Relaxed structures: F-43m TmNiSb(110) on I-42d CuGaSe2(110)

3 cells of TmNiSb(110) on 2 of CuGaSe2(110), with [1-1-2] along [1-10]; the film is strained by +3.6% and +2.3% in the plane and −1.9% along its normal. The learned potential PET-MAD placed the film on the substrate, for up to three pairs of terminations. DFT then relaxed up to 6 Å on each side of the interface, with the rest of the substrate held and the rest of the film rigid, and the same atoms of each slab alone.

The interface (24 Cu, 24 Ga, 30 Ni, 30 Sb, 48 Se and 30 Tm atoms), relaxed in r2SCAN+rVV10:
186
Lattice="4.6083 6.4309 0 -8.9742 6.4309 0 0 0 57.6" pbc="T T F"
Se -3.401 2.473 6.728
Se -5.584 8.904 6.728
Se -7.938 5.701 7.07
Se -1.146 5.7 7.07
Ga -5.898 6.819 7.649
Ga 0.893 6.819 7.649
Cu -1.494 3.41 7.674
Cu -3.676 9.841 7.674
Cu -6.474 9.459 8.87
Cu 0.317 9.459 8.87
Se 0.098 2.423 9.083
Se -4.485 5.522 9.078
Se 2.306 5.522 9.078
Ga -2.25 6.434 9.068
Ga 4.541 6.435 9.068
Se -2.085 8.853 9.083
Ga -1.067 3.226 11.038
Cu -5.586 6.423 11.024
Cu 1.205 6.423 11.024
Se -5.537 8.832 11.014
Se 1.254 8.832 11.014
Ga -3.25 9.657 11.038
Se -7.863 5.647 11.058
Se -1.071 5.647 11.058
Cu 0 0 13.017
Se 0.021 2.399 13.032
Ga -4.487 3.215 13.017
Ga 2.304 3.215 13.017
Se -4.448 5.639 13.002
Se 2.343 5.639 13.002
Cu -2.183 6.431 13.017
Se -2.161 8.83 13.032
Se -3.356 2.424 15.01
Cu -1.091 3.215 14.995
Se -1.07 5.615 14.979
Ga -5.579 6.431 14.995
Ga 1.213 6.431 14.995
Se -5.539 8.855 15.01
Cu -3.274 9.646 14.995
Se -3.253 12.045 14.979
Ga 0 0 16.973
Se 0.039 2.424 16.957
Cu -4.487 3.215 16.973
Cu 2.304 3.215 16.973
Se -4.466 5.615 16.988
Se 2.326 5.615 16.988
Ga -2.183 6.431 16.973
Se -2.144 8.855 16.957
Se -5.557 8.83 18.935
Se 1.234 8.83 18.935
Ga -1.091 3.215 18.951
Se -7.843 5.639 18.966
Se -1.052 5.639 18.966
Cu -5.579 6.431 18.951
Cu 1.213 6.431 18.951
Ga -3.274 9.646 18.951
Cu 0 0 20.928
Se 0.021 2.399 20.944
Ga -4.487 3.215 20.928
Ga 2.304 3.215 20.928
Se -4.448 5.639 20.913
Se 2.343 5.639 20.913
Cu -2.183 6.431 20.928
Se -2.161 8.83 20.944
Se -3.356 2.424 22.922
Cu -1.091 3.215 22.906
Se -1.07 5.615 22.891
Ga -5.579 6.431 22.906
Ga 1.213 6.431 22.906
Se -5.539 8.855 22.922
Cu -3.274 9.646 22.906
Se -3.253 12.045 22.891
Cu 2.232 3.246 24.812
Se -4.413 5.622 24.846
Se -2.127 8.879 24.832
Ga -0.005 0.065 24.86
Se -0.016 2.483 24.919
Cu -4.47 3.218 24.91
Se 2.35 5.635 24.931
Ga -2.107 6.462 24.92
Cu -5.6 6.681 26.664
Ga -3.386 9.653 26.745
Se -7.805 5.694 26.816
Ga -1.228 3.31 26.882
Se -0.849 5.714 26.898
Se 1.168 8.77 26.88
Se -5.699 9.049 26.934
Cu 1.484 6.379 27.111
Se -4.051 5.641 28.259
Cu 4.4 6.542 28.517
Se -2.375 9.072 28.791
Cu -1.927 6.659 28.893
Se -0.415 2.402 29.014
Ga -4.415 3.243 29.018
Ga -5.515 7.547 29.04
Se 2.445 5.458 29.158
Tm -5.113 10.119 30.79
Tm 2.259 7.864 30.858
Tm -3.757 5.726 31.026
Sb -0.714 6.804 31.167
Ni -6.096 7.436 31.229
Sb -6.66 4.817 31.329
Ni 1.428 5.189 31.303
Ni 0.052 9.483 31.281
Sb 0.936 2.707 31.375
Ni -0.838 2.035 33.197
Sb 2.975 5.773 33.234
Sb -4.547 7.948 33.237
Ni -3.746 10.616 33.213
Sb -3.074 3.596 33.263
Ni -2.332 6.335 33.286
Tm -7.657 6.839 33.346
Tm -1.54 8.936 33.304
Tm -0.149 4.734 33.358
Sb 0.672 2.577 35.447
Tm -3.84 5.774 35.415
Ni -6.051 7.41 35.447
Tm 2.237 7.914 35.41
Tm -5.285 10.07 35.41
Sb -2.23 11.133 35.443
Ni 1.476 5.268 35.458
Sb -0.79 6.867 35.47
Ni 0.011 9.545 35.458
Ni -0.842 2.046 37.59
Sb -3.09 3.641 37.589
Tm -0.08 4.704 37.59
Sb 2.973 5.784 37.589
Ni -2.298 6.334 37.59
Tm -7.599 6.848 37.59
Sb -4.545 7.928 37.589
Tm -1.536 8.991 37.59
Ni -3.753 10.621 37.59
Sb 0.669 2.569 39.751
Ni 1.462 5.262 39.752
Tm -3.84 5.776 39.752
Sb -0.786 6.856 39.751
Ni -6.057 7.406 39.752
Tm 2.224 7.92 39.752
Ni 0.006 9.549 39.752
Tm -5.295 10.063 39.752
Sb -2.241 11.143 39.751
Ni -0.842 2.046 41.914
Sb -3.09 3.641 41.913
Tm -0.08 4.704 41.914
Sb 2.973 5.784 41.913
Ni -2.298 6.334 41.914
Tm -7.599 6.848 41.914
Sb -4.545 7.928 41.913
Tm -1.536 8.991 41.914
Ni -3.753 10.621 41.914
Sb 0.669 2.569 44.075
Ni 1.462 5.262 44.076
Tm -3.84 5.776 44.076
Sb -0.786 6.856 44.075
Ni -6.057 7.406 44.076
Tm 2.224 7.92 44.076
Ni 0.006 9.549 44.076
Tm -5.295 10.063 44.076
Sb -2.241 11.143 44.075
Ni -0.842 2.046 46.238
Sb -3.09 3.641 46.237
Tm -0.08 4.704 46.238
Sb 2.973 5.784 46.237
Ni -2.298 6.334 46.238
Tm -7.599 6.848 46.238
Sb -4.545 7.928 46.237
Tm -1.536 8.991 46.238
Ni -3.753 10.621 46.238
Tm -3.841 5.772 48.447
Tm 2.223 7.916 48.447
Tm -5.296 10.06 48.447
Sb 0.674 2.572 48.468
Ni 1.435 5.248 48.453
Sb -0.781 6.859 48.468
Ni -6.084 7.392 48.453
Ni -0.02 9.535 48.453
Sb -2.237 11.146 48.468
Ni -0.906 2.016 50.474
Ni -2.361 6.303 50.474
Ni -3.816 10.591 50.474
Sb -3.03 3.668 50.723
Tm -0.037 4.718 50.66
Sb 3.033 5.811 50.723
Tm -7.555 6.862 50.66
Sb -4.486 7.955 50.723
Tm -1.492 9.005 50.66

The strained slab of F-43m TmNiSb(110) alone (30 Ni, 30 Sb and 30 Tm atoms), relaxed in r2SCAN+rVV10:
90
Lattice="4.6083 6.4309 0 -8.9742 6.4309 0 0 0 33.6" pbc="T T F"
Sb 0.752 2.69 7.032
Sb -0.703 6.978 7.032
Sb -2.158 11.265 7.032
Tm -3.792 5.879 7.151
Tm 2.271 8.023 7.151
Tm -5.247 10.166 7.15
Ni 1.488 5.351 7.306
Ni -6.031 7.495 7.306
Ni 0.032 9.639 7.306
Tm -0.041 4.802 9.243
Tm -7.56 6.946 9.243
Tm -1.497 9.089 9.243
Ni -0.859 2.122 9.26
Sb -3.026 3.75 9.251
Sb 3.038 5.894 9.25
Ni -2.315 6.41 9.26
Sb -4.481 8.037 9.25
Ni -3.77 10.697 9.26
Sb 0.711 2.67 11.415
Ni 1.517 5.369 11.423
Tm -3.801 5.877 11.416
Sb -0.744 6.957 11.415
Ni -6.002 7.512 11.423
Tm 2.263 8.021 11.416
Ni 0.062 9.656 11.423
Tm -5.256 10.164 11.416
Sb -2.2 11.245 11.415
Ni -0.794 2.151 13.574
Sb -3.042 3.745 13.573
Tm -0.032 4.808 13.574
Sb 3.021 5.889 13.573
Ni -2.249 6.438 13.574
Tm -7.551 6.952 13.574
Sb -4.497 8.032 13.573
Tm -1.488 9.096 13.574
Ni -3.705 10.725 13.574
Sb 0.717 2.673 15.735
Ni 1.51 5.366 15.736
Tm -3.792 5.88 15.736
Sb -0.738 6.96 15.735
Ni -6.009 7.51 15.736
Tm 2.272 8.024 15.736
Ni 0.055 9.653 15.736
Tm -5.247 10.168 15.736
Sb -2.193 11.248 15.735
Ni -0.794 2.151 17.898
Sb -3.042 3.745 17.897
Tm -0.032 4.808 17.898
Sb 3.021 5.889 17.897
Ni -2.249 6.438 17.898
Tm -7.551 6.952 17.898
Sb -4.497 8.032 17.897
Tm -1.488 9.096 17.898
Ni -3.705 10.725 17.898
Sb 0.717 2.673 20.059
Ni 1.51 5.366 20.06
Tm -3.792 5.88 20.06
Sb -0.738 6.96 20.059
Ni -6.009 7.51 20.06
Tm 2.272 8.024 20.06
Ni 0.055 9.653 20.06
Tm -5.247 10.168 20.06
Sb -2.193 11.248 20.059
Ni -0.794 2.151 22.222
Sb -3.042 3.745 22.221
Tm -0.032 4.808 22.222
Sb 3.021 5.889 22.221
Ni -2.249 6.438 22.222
Tm -7.551 6.952 22.222
Sb -4.497 8.032 22.221
Tm -1.488 9.096 22.222
Ni -3.705 10.725 22.222
Ni 1.483 5.353 24.437
Tm -3.793 5.877 24.431
Ni -6.035 7.496 24.437
Tm 2.271 8.02 24.431
Ni 0.028 9.64 24.437
Tm -5.248 10.164 24.431
Sb 0.722 2.676 24.453
Sb -0.733 6.963 24.453
Sb -2.189 11.251 24.453
Ni -0.858 2.12 26.458
Ni -2.313 6.408 26.458
Ni -3.768 10.695 26.458
Tm 0.012 4.823 26.644
Tm -7.507 6.966 26.644
Tm -1.444 9.11 26.644
Sb -2.982 3.772 26.707
Sb 3.081 5.916 26.707
Sb -4.438 8.059 26.707
